Relaxed structures from a DFT study of these cases:
- Sn on Ru's site in RuAl (Pm-3m)
- Sn on Al's site in RuAl (Pm-3m)

They can include metastable forms and reference structures, such as a clean host or a free molecule. Learned potentials proposed many of the starting structures, and made any amorphous part.

A periodic cell (Al108Ru107Sn), relaxed in r2SCAN:
216
Lattice="8.9509 8.9509 8.9509 -8.9509 8.9509 -8.9509 -8.9509 -8.9509 8.9509" pbc="T T T"
Al -7.342 7.342 -7.342
Ru -8.951 5.955 -5.955
Ru -5.955 8.951 -5.955
Ru -5.929 5.929 -5.929
Al -10.439 4.465 -4.465
Al -7.463 4.465 -4.465
Al -4.475 4.475 -4.475
Al -7.463 7.463 -4.482
Al -4.465 7.463 -4.465
Al -4.465 10.439 -4.465
Ru -11.932 2.98 -2.98
Ru -8.951 2.977 -2.977
Ru -5.969 2.98 -2.98
Ru -3.021 3.021 -3.021
Ru -8.951 5.968 -2.981
Ru -5.971 5.971 -2.982
Ru -2.98 5.969 -2.98
Ru -5.968 8.951 -2.981
Ru -2.977 8.951 -2.977
Ru -2.98 11.932 -2.98
Al -1.609 1.609 -1.609
Al -13.433 1.487 -1.487
Al -10.445 1.486 -1.486
Al -7.457 1.486 -1.486
Al -4.469 1.487 -1.487
Al -10.443 4.475 -1.492
Al -7.459 4.475 -1.492
Al -4.486 4.486 -1.488
Al -1.487 4.469 -1.487
Al -7.465 7.465 -1.494
Al -4.475 7.459 -1.492
Al -1.486 7.457 -1.486
Al -4.475 10.443 -1.492
Al -1.486 10.445 -1.486
Al -1.487 13.433 -1.487
Ru -15.014 0 0
Ru -11.947 0 0
Ru -8.951 0 0
Ru -5.955 0 0
Ru -2.887 0 0
Sn 0 0 0
Ru 0 2.887 0
Ru -11.932 2.983 0
Ru -8.951 2.986 0
Ru -5.97 2.983 0
Ru -2.996 2.996 0
Ru -8.951 5.965 0
Ru -5.974 5.974 0
Ru -2.983 5.97 0
Ru 0 5.955 0
Ru -5.965 8.951 0
Ru -2.986 8.951 0
Ru 0 8.951 0
Ru -2.983 11.932 0
Ru 0 11.947 0
Ru 0 15.014 0
Al -13.433 -1.487 1.487
Al -10.445 -1.486 1.486
Al -7.457 -1.486 1.486
Al -4.469 -1.487 1.487
Al -13.433 1.487 1.487
Al -10.445 1.486 1.486
Al -7.457 1.486 1.486
Al -4.469 1.487 1.487
Al -10.443 4.475 1.492
Al -7.459 4.475 1.492
Al -4.486 4.486 1.488
Al -1.487 4.469 1.487
Al 1.487 4.469 1.487
Al -7.465 7.465 1.494
Al -4.475 7.459 1.492
Al -1.486 7.457 1.486
Al 1.486 7.457 1.486
Al -4.475 10.443 1.492
Al -1.486 10.445 1.486
Al 1.486 10.445 1.486
Al -1.487 13.433 1.487
Al 1.487 13.433 1.487
Al -1.609 -1.609 1.609
Al -1.609 1.609 1.609
Al 1.609 1.609 1.609
Ru 0 0 2.887
Ru -11.932 -2.98 2.98
Ru -8.951 -2.977 2.977
Ru -5.969 -2.98 2.98
Ru -3.021 -3.021 3.021
Ru -11.932 0 2.983
Ru -8.951 0 2.986
Ru -5.97 0 2.983
Ru -2.996 0 2.996
Ru -11.932 2.98 2.98
Ru -8.951 2.977 2.977
Ru -5.969 2.98 2.98
Ru -3.021 3.021 3.021
Ru 0 2.996 2.996
Ru 3.021 3.021 3.021
Ru -8.951 5.968 2.981
Ru -5.971 5.971 2.982
Ru -2.98 5.969 2.98
Ru 0 5.97 2.983
Ru 2.98 5.969 2.98
Ru -5.968 8.951 2.981
Ru -2.977 8.951 2.977
Ru 0 8.951 2.986
Ru 2.977 8.951 2.977
Ru -2.98 11.932 2.98
Ru 0 11.932 2.983
Ru 2.98 11.932 2.98
Al -10.439 -4.465 4.465
Al -7.463 -4.465 4.465
Al -4.475 -4.475 4.475
Al -10.443 -1.492 4.475
Al -7.459 -1.492 4.475
Al -4.486 -1.488 4.486
Al -1.487 -1.487 4.469
Al -10.443 1.492 4.475
Al -7.459 1.492 4.475
Al -4.486 1.488 4.486
Al -1.487 1.487 4.469
Al 1.487 1.487 4.469
Al -10.439 4.465 4.465
Al -7.463 4.465 4.465
Al -4.475 4.475 4.475
Al -1.488 4.486 4.486
Al 1.488 4.486 4.486
Al 4.475 4.475 4.475
Al -7.463 7.463 4.482
Al -4.465 7.463 4.465
Al -1.492 7.459 4.475
Al 1.492 7.459 4.475
Al 4.465 7.463 4.465
Al -4.465 10.439 4.465
Al -1.492 10.443 4.475
Al 1.492 10.443 4.475
Al 4.465 10.439 4.465
Ru -5.929 -5.929 5.929
Ru -5.929 5.929 5.929
Ru 5.929 5.929 5.929
Ru -8.951 -5.955 5.955
Ru -8.951 -2.981 5.968
Ru -5.971 -2.982 5.971
Ru -2.98 -2.98 5.969
Ru -8.951 0 5.965
Ru -5.974 0 5.974
Ru -2.983 0 5.97
Ru 0 0 5.955
Ru -8.951 2.981 5.968
Ru -5.971 2.982 5.971
Ru -2.98 2.98 5.969
Ru 0 2.983 5.97
Ru 2.98 2.98 5.969
Ru -8.951 5.955 5.955
Ru -2.982 5.971 5.971
Ru 0 5.974 5.974
Ru 2.982 5.971 5.971
Ru -5.955 8.951 5.955
Ru -2.981 8.951 5.968
Ru 0 8.951 5.965
Ru 2.981 8.951 5.968
Ru 5.955 8.951 5.955
Al -7.342 -7.342 7.342
Al -7.342 7.342 7.342
Al 7.342 7.342 7.342
Al -7.463 -4.482 7.463
Al -4.465 -4.465 7.463
Al -7.465 -1.494 7.465
Al -4.475 -1.492 7.459
Al -1.486 -1.486 7.457
Al -7.465 1.494 7.465
Al -4.475 1.492 7.459
Al -1.486 1.486 7.457
Al 1.486 1.486 7.457
Al -7.463 4.482 7.463
Al -4.465 4.465 7.463
Al -1.492 4.475 7.459
Al 1.492 4.475 7.459
Al 4.465 4.465 7.463
Al -4.482 7.463 7.463
Al -1.494 7.465 7.465
Al 1.494 7.465 7.465
Al 4.482 7.463 7.463
Ru -5.955 -5.955 8.951
Ru -5.968 -2.981 8.951
Ru -2.977 -2.977 8.951
Ru -5.965 0 8.951
Ru -2.986 0 8.951
Ru 0 0 8.951
Ru -5.968 2.981 8.951
Ru -2.977 2.977 8.951
Ru 0 2.986 8.951
Ru 2.977 2.977 8.951
Ru -5.955 5.955 8.951
Ru -2.981 5.968 8.951
Ru 0 5.965 8.951
Ru 2.981 5.968 8.951
Ru 5.955 5.955 8.951
Al -4.465 -4.465 10.439
Al -4.475 -1.492 10.443
Al -1.486 -1.486 10.445
Al -4.475 1.492 10.443
Al -1.486 1.486 10.445
Al 1.486 1.486 10.445
Al -4.465 4.465 10.439
Al -1.492 4.475 10.443
Al 1.492 4.475 10.443
Al 4.465 4.465 10.439
Ru -2.98 -2.98 11.932
Ru -2.983 0 11.932
Ru 0 0 11.947
Ru -2.98 2.98 11.932
Ru 0 2.983 11.932
Ru 2.98 2.98 11.932
Al -1.487 -1.487 13.433
Al -1.487 1.487 13.433
Al 1.487 1.487 13.433
Ru 0 0 15.014

A periodic cell (Al107Ru108Sn), relaxed in r2SCAN:
216
Lattice="8.9509 8.9509 8.9509 -8.9509 8.9509 -8.9509 -8.9509 -8.9509 8.9509" pbc="T T T"
Ru -5.939 8.923 -5.939
Al -10.443 4.474 -4.475
Al -7.459 4.474 -4.475
Al -4.475 4.474 -4.475
Al -4.464 7.447 -4.464
Al -7.459 7.45 -4.467
Al -4.467 10.443 -4.467
Ru -8.95 2.983 -2.984
Ru -5.968 2.983 -2.984
Ru -8.95 5.963 -2.98
Ru -5.968 5.963 -2.98
Ru -2.984 5.967 -2.984
Ru -5.963 8.946 -2.977
Ru -2.98 8.952 -2.98
Ru -2.98 11.934 -2.98
Al -10.441 1.492 -1.492
Al -7.459 1.492 -1.491
Al -4.477 1.492 -1.492
Al -10.441 4.476 -1.492
Al -7.459 4.474 -1.49
Al -4.477 4.476 -1.492
Al -1.504 4.487 -1.504
Al -7.459 7.459 -1.49
Al -4.475 7.458 -1.49
Al -1.492 7.461 -1.492
Al -4.475 10.443 -1.49
Al -1.49 10.443 -1.49
Al -1.492 13.425 -1.492
Ru -8.95 0 0
Ru -5.968 0 0
Ru -11.928 2.988 -0.004
Ru -8.95 2.983 0
Ru -5.968 2.983 0
Ru -2.99 2.988 -0.004
Ru -0.028 3.012 -0.028
Ru -8.95 5.967 0.001
Ru -5.968 5.967 0.001
Ru -2.987 5.971 0.001
Ru -0.004 5.974 -0.004
Ru -5.968 8.951 0.001
Ru -2.984 8.952 0.001
Ru 0 8.952 0
Ru -2.984 11.934 0.001
Ru 0 11.934 0
Ru -0.004 14.912 -0.004
Al -10.441 -1.492 1.492
Al -7.459 -1.491 1.492
Al -4.477 -1.492 1.492
Al -13.39 1.492 1.492
Al -10.443 1.492 1.492
Al -7.459 1.492 1.492
Al -4.476 1.492 1.492
Al -1.528 1.492 1.492
Sn 1.492 1.492 1.492
Al -10.441 4.476 1.492
Al -7.459 4.475 1.492
Al -4.477 4.476 1.492
Al -1.501 4.484 1.492
Al 1.492 4.512 1.492
Al -7.459 7.46 1.492
Al -4.477 7.461 1.492
Al -1.492 7.461 1.492
Al 1.492 7.459 1.492
Al -4.476 10.443 1.492
Al -1.491 10.443 1.492
Al 1.492 10.443 1.492
Al -1.492 13.424 1.492
Al 1.492 13.426 1.492
Al 1.492 16.374 1.492
Ru -8.95 -2.984 2.983
Ru -5.968 -2.984 2.983
Ru -11.928 -0.004 2.988
Ru -8.95 0 2.983
Ru -5.968 0 2.983
Ru -2.99 -0.004 2.988
Ru -0.028 -0.028 3.012
Ru -11.928 2.988 2.988
Ru -8.95 2.983 2.983
Ru -5.968 2.983 2.983
Ru -2.99 2.988 2.988
Ru -0.028 3.012 3.012
Ru 3.012 3.012 3.012
Ru -8.95 5.967 2.983
Ru -5.968 5.967 2.983
Ru -2.987 5.971 2.983
Ru -0.004 5.974 2.988
Ru 2.988 5.974 2.988
Ru -5.968 8.951 2.983
Ru -2.984 8.952 2.983
Ru 0 8.952 2.983
Ru 2.983 8.952 2.983
Ru -2.984 11.934 2.983
Ru 0 11.934 2.983
Ru 2.983 11.934 2.983
Ru -0.004 14.912 2.988
Ru 2.988 14.912 2.988
Al -10.443 -4.475 4.474
Al -7.459 -4.475 4.474
Al -4.475 -4.475 4.474
Al -10.441 -1.492 4.476
Al -7.459 -1.49 4.474
Al -4.477 -1.492 4.476
Al -1.504 -1.504 4.487
Al -10.441 1.492 4.476
Al -7.459 1.492 4.475
Al -4.477 1.492 4.476
Al -1.501 1.492 4.484
Al 1.492 1.492 4.512
Al -10.441 4.476 4.476
Al -7.459 4.474 4.474
Al -4.477 4.476 4.476
Al -1.504 4.487 4.487
Al 1.492 4.484 4.484
Al 4.487 4.487 4.487
Al -7.459 7.459 4.474
Al -4.475 7.458 4.474
Al -1.492 7.461 4.476
Al 1.492 7.461 4.476
Al 4.476 7.461 4.476
Al -4.475 10.443 4.474
Al -1.49 10.443 4.474
Al 1.492 10.443 4.475
Al 4.474 10.443 4.474
Ru -8.95 -2.98 5.963
Ru -5.968 -2.98 5.963
Ru -2.984 -2.984 5.967
Ru -8.95 0.001 5.967
Ru -5.968 0.001 5.967
Ru -2.987 0.001 5.971
Ru -0.004 -0.004 5.974
Ru -8.95 2.983 5.967
Ru -5.968 2.983 5.967
Ru -2.987 2.983 5.971
Ru -0.004 2.988 5.974
Ru 2.988 2.988 5.974
Ru -8.95 5.963 5.963
Ru -5.968 5.963 5.963
Ru -2.984 5.967 5.967
Ru 0.001 5.971 5.971
Ru 2.983 5.971 5.971
Ru 5.967 5.967 5.967
Ru -5.963 8.946 5.961
Ru -2.98 8.952 5.963
Ru 0.001 8.952 5.967
Ru 2.983 8.952 5.967
Ru 5.963 8.952 5.963
Ru -2.98 11.934 5.963
Ru 5.963 11.934 5.963
Al -4.464 -4.464 7.447
Al -4.464 7.447 7.447
Al 7.447 7.447 7.447
Al -7.459 -4.467 7.45
Al -7.459 -1.49 7.459
Al -4.475 -1.49 7.458
Al -1.492 -1.492 7.461
Al -7.459 1.492 7.46
Al -4.477 1.492 7.461
Al -1.492 1.492 7.461
Al 1.492 1.492 7.459
Al -7.459 4.474 7.459
Al -4.475 4.474 7.458
Al -1.492 4.476 7.461
Al 1.492 4.476 7.461
Al 4.476 4.476 7.461
Al -7.459 7.45 7.45
Al -1.49 7.458 7.458
Al 1.492 7.461 7.461
Al 4.474 7.458 7.458
Al -4.467 10.443 7.45
Al 7.45 10.443 7.45
Ru -5.939 -5.939 8.923
Ru -5.963 -2.977 8.946
Ru -5.963 5.961 8.946
Ru -5.939 8.923 8.923
Ru -2.977 8.946 8.946
Ru 5.961 8.946 8.946
Ru 8.923 8.923 8.923
Ru -2.98 -2.98 8.952
Ru -5.968 0.001 8.951
Ru -2.984 0.001 8.952
Ru 0 0 8.952
Ru -5.968 2.983 8.951
Ru -2.984 2.983 8.952
Ru 0 2.983 8.952
Ru 2.983 2.983 8.952
Ru -2.98 5.963 8.952
Ru 0.001 5.967 8.952
Ru 2.983 5.967 8.952
Ru 5.963 5.963 8.952
Al -4.467 -4.467 10.443
Al -4.475 -1.49 10.443
Al -1.49 -1.49 10.443
Al -4.476 1.492 10.443
Al -1.491 1.492 10.443
Al 1.492 1.492 10.443
Al -4.475 4.474 10.443
Al -1.49 4.474 10.443
Al 1.492 4.475 10.443
Al 4.474 4.474 10.443
Al -4.467 7.45 10.443
Al 7.45 7.45 10.443
Ru -2.98 -2.98 11.934
Ru -2.984 0.001 11.934
Ru 0 0 11.934
Ru -2.984 2.983 11.934
Ru 0 2.983 11.934
Ru 2.983 2.983 11.934
Ru -2.98 5.963 11.934
Ru 5.963 5.963 11.934
Al -1.492 -1.492 13.425
Al -1.492 1.492 13.424
Al 1.492 1.492 13.426
Ru -0.004 -0.004 14.912
Ru -0.004 2.988 14.912
Ru 2.988 2.988 14.912
Al 1.492 1.492 16.374
